Relaxed structures from a DFT study of one Ag atom on free-standing pristine monolayer InSe

They can include metastable forms and reference structures, such as a clean host or a free molecule. Learned potentials proposed many of the starting structures, and made any amorphous part.

A slab (1 Ag, 32 In and 32 Se atoms, net moment 1 μB), relaxed in r2SCAN+rVV10:
65
Lattice="16.0297 0 0 -8.0149 13.8821 0 0 0 19" pbc="T T F"
Se 2.01 1.163 6.035
Se 6.02 1.151 6.039
Se 10.007 1.152 6.04
Se 14.016 1.162 6.035
Se -0.002 4.64 6.038
Se 4.006 4.641 6.039
Se 12.021 4.641 6.039
Se -2.005 8.099 6.048
Se 2.001 8.099 6.049
Se 5.999 8.093 6.04
Se 10.027 8.093 6.04
Se -3.999 11.563 6.037
Se -0.002 11.569 6.049
Se 3.995 11.563 6.038
Se 8.013 11.561 6.035
Se 8.012 4.628 6.05
In -0.002 2.318 7.283
In 4.019 2.322 7.315
In 8.013 2.313 7.322
In 12.009 2.322 7.314
In -2.009 5.787 7.32
In 2.005 5.787 7.319
In 6.008 5.786 7.323
In 10.017 5.786 7.322
In 8.013 9.242 7.314
In -4.009 9.252 7.32
In -0.002 9.256 7.324
In 4.005 9.252 7.32
In -6.009 12.724 7.283
In -2.003 12.728 7.32
In 1.999 12.728 7.321
In 6.005 12.724 7.283
In -0.002 2.338 10.07
In 4.032 2.328 10.12
In 8.014 2.312 10.11
In 11.997 2.329 10.119
In -2.011 5.786 10.108
In 2.008 5.785 10.108
In 6.007 5.785 10.111
In 10.019 5.785 10.11
In -4.01 9.248 10.109
In 4.008 9.248 10.109
In 8.014 9.226 10.119
In -0.001 9.254 10.111
In -5.992 12.713 10.07
In -2.001 12.729 10.108
In 1.998 12.73 10.109
In 5.989 12.713 10.071
Se 1.97 1.138 11.393
Se 14.058 1.138 11.394
Se 6.019 1.153 11.396
Se 10.009 1.154 11.395
Se -0.002 4.622 11.383
Se 4.007 4.636 11.396
Se 8.013 4.627 11.382
Se 12.019 4.637 11.396
Se -2.006 8.097 11.388
Se 2.004 8.096 11.388
Se 6.003 8.092 11.396
Se 10.024 8.092 11.396
Se -4.013 11.571 11.383
Se -0.001 11.57 11.387
Se 4.01 11.57 11.383
Se 8.013 11.606 11.394
Ag -0.001 0.001 12.965

A slab (1 Ag, 32 In and 32 Se atoms, net moment 1 μB), relaxed in r2SCAN+rVV10:
65
Lattice="16.0297 0 0 -8.0149 13.8821 0 0 0 19" pbc="T T F"
Se 2.035 1.139 5.99
Se 13.991 1.139 5.99
Se 6.02 1.153 6.041
Se 10.007 1.153 6.041
Se 4.014 4.633 6.024
Se 8.013 4.627 6.045
Se 12.012 4.633 6.024
Se -0.002 4.666 5.99
Se -2.006 8.11 6.042
Se 2.002 8.11 6.042
Se 6.008 8.1 6.045
Se 10.018 8.1 6.045
Se -4 11.563 6.041
Se -0.002 11.569 6.041
Se 3.996 11.563 6.041
Se 8.013 11.56 6.024
In -0.001 2.314 7.149
In 4.013 2.32 7.297
In 8.013 2.316 7.323
In 12.014 2.32 7.297
In -2.013 5.788 7.296
In 2.01 5.788 7.297
In 6.01 5.785 7.316
In 10.017 5.785 7.316
In -4.01 9.255 7.323
In -0.002 9.26 7.319
In 4.007 9.255 7.324
In 8.013 9.256 7.317
In -6.014 12.718 7.296
In -2.001 12.724 7.317
In 1.998 12.724 7.318
In 6.011 12.718 7.297
In -0.001 2.313 9.92
In 4.025 2.322 10.093
In 8.014 2.314 10.112
In 12.003 2.323 10.094
In -2.022 5.795 10.093
In 2.019 5.795 10.094
In 6.019 5.789 10.106
In 10.008 5.789 10.106
In 8.014 9.243 10.107
In -4.009 9.254 10.112
In -0.001 9.253 10.106
In 4.007 9.254 10.112
In -6.012 12.704 10.093
In -2.006 12.725 10.105
In 2.003 12.725 10.105
In 6.009 12.704 10.093
Se 1.957 1.183 11.348
Se 14.071 1.183 11.349
Se -0.002 4.574 11.349
Se 6.007 1.157 11.384
Se 10.02 1.157 11.385
Se 4.009 4.628 11.377
Se 8.013 4.626 11.388
Se 12.018 4.629 11.377
Se -2.004 8.095 11.386
Se 2.002 8.095 11.386
Se 6.009 8.098 11.388
Se 10.019 8.098 11.388
Se -4.011 11.57 11.385
Se -0.001 11.568 11.383
Se 4.008 11.57 11.385
Se 8.014 11.565 11.377
Ag -0.002 2.313 13.01

A slab (1 Ag, 32 In and 32 Se atoms, net moment 1 μB), relaxed in r2SCAN+rVV10:
65
Lattice="16.0297 0 0 -8.0149 13.8821 0 0 0 19" pbc="T T F"
Se 1.965 1.178 6.041
Se 5.985 1.178 6.039
Se 9.997 1.168 6.042
Se 13.982 1.167 6.041
Se -0.031 4.659 6.04
Se 3.975 4.654 6.045
Se 7.982 4.658 6.041
Se -2.025 8.111 6.043
Se 9.975 8.11 6.043
Se -4.04 11.579 6.038
Se -0.023 11.582 6.045
Se 7.974 11.582 6.045
Se 11.99 4.645 6.051
Se 1.972 8.116 6.052
Se 5.978 8.116 6.052
Se 3.975 11.586 6.052
In -0.046 2.34 7.314
In 3.976 2.334 7.292
In 7.994 2.339 7.316
In 11.99 2.331 7.324
In -2.035 5.803 7.324
In 1.968 5.804 7.323
In 5.982 5.804 7.324
In 9.986 5.802 7.324
In -4.04 9.26 7.316
In -0.032 9.269 7.324
In 3.975 9.273 7.328
In 7.982 9.269 7.324
In -6.045 12.741 7.29
In -2.034 12.742 7.29
In 1.975 12.745 7.324
In 5.976 12.745 7.324
In -0.062 2.349 10.119
In 8.009 2.347 10.121
In 11.99 2.33 10.113
In 3.976 2.355 10.077
In -2.034 5.803 10.113
In 1.965 5.804 10.112
In 5.986 5.804 10.112
In 9.985 5.803 10.113
In -4.04 9.242 10.122
In -0.034 9.266 10.112
In 3.976 9.273 10.116
In 7.985 9.266 10.112
In -6.063 12.731 10.076
In -2.016 12.733 10.077
In 1.977 12.748 10.112
In 5.974 12.749 10.112
Se 2 1.159 11.394
Se 5.947 1.157 11.399
Se 9.995 1.172 11.399
Se 13.984 1.172 11.399
Se 3.975 4.642 11.386
Se 11.99 4.645 11.385
Se -0.034 4.655 11.399
Se 7.985 4.655 11.399
Se -2.029 8.11 11.399
Se 1.97 8.115 11.391
Se 5.981 8.115 11.391
Se 9.979 8.109 11.399
Se -4.04 11.623 11.399
Se -0.036 11.589 11.386
Se 3.976 11.588 11.391
Se 7.986 11.589 11.385
Ag 3.97 0.021 12.962

A slab (1 Ag, 32 In and 32 Se atoms, net moment 1 μB), relaxed in r2SCAN+rVV10:
65
Lattice="16.0297 0 0 -8.0149 13.8821 0 0 0 19" pbc="T T F"
Se 2.038 1.178 6.773
Se 6.015 1.154 6.834
Se 10.011 1.154 6.835
Se 13.989 1.179 6.772
Se 4.006 4.635 6.835
Se 8.013 4.628 6.823
Se 12.021 4.635 6.835
Se -0.002 4.682 6.784
Se -2.002 8.1 6.833
Se 2 8.1 6.833
Se 6.004 8.095 6.835
Se 10.023 8.096 6.835
Se -3.961 11.542 6.782
Se 3.959 11.543 6.783
Se 8.013 11.529 6.772
Se -0.001 11.567 6.832
In -0.002 2.362 8.033
In -5.97 12.701 8.033
In 5.968 12.702 8.034
In 4.007 2.315 8.102
In 8.013 2.318 8.107
In 12.019 2.315 8.1
In -2.005 5.79 8.108
In 2.002 5.79 8.107
In 6.013 5.783 8.108
In 10.013 5.783 8.106
In -4.004 9.254 8.108
In -0.001 9.256 8.11
In 4.002 9.254 8.108
In 8.013 9.255 8.1
In -2.001 12.723 8.108
In 1.999 12.723 8.109
Ag 0 0 9.509
In 4.006 2.313 10.889
In 8.013 2.319 10.891
In 12.021 2.314 10.888
In -0.002 2.391 10.946
In -2.004 5.791 10.896
In 2 5.791 10.896
In 6.013 5.782 10.891
In 10.013 5.781 10.89
In -4.002 9.252 10.896
In -0.001 9.254 10.897
In 3.999 9.252 10.896
In 8.014 9.254 10.888
In -5.946 12.686 10.946
In -2 12.72 10.896
In 1.997 12.721 10.897
In 5.944 12.687 10.946
Se 2.026 1.17 12.196
Se 6.013 1.155 12.161
Se 10.014 1.156 12.161
Se 14 1.171 12.197
Se 4.006 4.63 12.162
Se 8.013 4.627 12.175
Se 12.02 4.63 12.161
Se -0.002 4.692 12.228
Se -2.003 8.099 12.174
Se 2.001 8.098 12.174
Se 6.008 8.096 12.162
Se 10.019 8.096 12.161
Se -3.953 11.536 12.227
Se 3.95 11.536 12.227
Se 8.013 11.539 12.197
Se -0.002 11.566 12.173

A slab (1 Ag, 32 In and 32 Se atoms, net moment 1 μB), relaxed in r2SCAN+rVV10:
65
Lattice="16.0297 0 0 -8.0149 13.8821 0 0 0 19" pbc="T T F"
Se 2.047 1.138 6.794
Se 9.974 1.138 6.794
Se 6.01 1.152 6.811
Se 14.024 1.158 6.825
Se 4.005 4.627 6.833
Se 8.015 4.627 6.833
Se 0.004 4.676 6.794
Se 12.016 4.675 6.795
Se -2.005 8.099 6.834
Se 1.998 8.101 6.812
Se 6.01 8.099 6.833
Se 10.022 8.1 6.812
Se 3.967 11.54 6.793
Se 8.053 11.54 6.794
Se -4.008 11.568 6.834
Se -0.002 11.568 6.834
In 0.131 2.39 8.045
In 11.889 2.39 8.045
In 6.01 12.572 8.044
In 4.03 2.312 8.104
In 7.99 2.312 8.104
In -2.005 5.791 8.105
In 2.013 5.806 8.104
In 6.01 5.784 8.105
In 10.007 5.806 8.104
In 3.993 9.235 8.103
In 8.027 9.235 8.104
In -4.012 9.253 8.105
In 0.002 9.253 8.105
In -6.007 12.722 8.105
In -2.005 12.729 8.105
In 1.997 12.722 8.105
Ag 14.026 1.155 9.498
In 4.03 2.312 10.898
In 7.989 2.312 10.898
In -2.005 5.79 10.896
In 2.013 5.806 10.898
In 6.01 5.784 10.895
In 10.006 5.806 10.898
In 3.993 9.235 10.898
In 8.027 9.235 10.898
In -4.012 9.253 10.895
In 0.002 9.253 10.894
In -6.007 12.723 10.895
In -2.005 12.729 10.894
In 1.997 12.723 10.895
In 0.133 2.391 10.952
In 11.887 2.391 10.952
In 6.01 12.57 10.953
Se 2.046 1.138 12.206
Se 9.974 1.138 12.206
Se 6.01 1.151 12.19
Se 14.024 1.157 12.17
Se 4.006 4.627 12.168
Se 8.014 4.627 12.168
Se 0.004 4.675 12.206
Se 12.016 4.675 12.206
Se -2.005 8.099 12.166
Se 1.997 8.101 12.189
Se 6.01 8.099 12.168
Se 10.022 8.101 12.19
Se 3.967 11.54 12.206
Se 8.052 11.54 12.207
Se -4.008 11.568 12.166
Se -0.002 11.568 12.166

A slab (32 In and 32 Se atoms), relaxed in r2SCAN+rVV10:
64
Lattice="16.0297 0 0 -8.0149 13.8821 0 0 0 19" pbc="T T F"
Se 2.002 1.158 6.831
Se 6.008 1.158 6.83
Se 10.018 1.158 6.83
Se 14.024 1.158 6.83
Se -0.002 4.626 6.832
Se 4.006 4.627 6.831
Se 8.013 4.628 6.83
Se 12.021 4.628 6.83
Se -2.006 8.098 6.832
Se 2.003 8.098 6.832
Se 6.01 8.099 6.83
Se 10.016 8.099 6.83
Se -4.01 11.57 6.83
Se -0.001 11.57 6.831
Se 4.008 11.571 6.831
Se 8.013 11.57 6.83
In -0.002 2.314 8.106
In 4.006 2.314 8.108
In 8.013 2.314 8.105
In 12.02 2.315 8.106
In -2.006 5.784 8.106
In 2.002 5.784 8.106
In 6.009 5.785 8.106
In 10.017 5.785 8.105
In -4.01 9.256 8.106
In -0.001 9.256 8.106
In 4.007 9.256 8.106
In 8.013 9.256 8.106
In -6.012 12.726 8.106
In -2.005 12.727 8.106
In 2.003 12.727 8.107
In 6.01 12.727 8.107
In -0.002 2.315 10.891
In 4.007 2.314 10.894
In 8.013 2.313 10.892
In 12.02 2.314 10.892
In -2.005 5.783 10.893
In 2.001 5.783 10.892
In 6.008 5.785 10.893
In 10.018 5.784 10.891
In -4.009 9.255 10.892
In -0.001 9.254 10.892
In 4.006 9.256 10.892
In 8.014 9.254 10.892
In -6.012 12.724 10.891
In -2.006 12.725 10.892
In 2.003 12.725 10.893
In 6.009 12.725 10.891
Se 2.001 1.156 12.165
Se 6.01 1.155 12.168
Se 10.017 1.156 12.168
Se 14.025 1.156 12.166
Se -0.002 4.628 12.17
Se 4.005 4.628 12.169
Se 8.013 4.627 12.167
Se 12.021 4.628 12.168
Se -2.005 8.098 12.168
Se 2.003 8.097 12.167
Se 6.009 8.098 12.168
Se 10.018 8.098 12.168
Se -4.008 11.568 12.169
Se -0.002 11.568 12.167
Se 4.005 11.568 12.17
Se 8.013 11.568 12.166
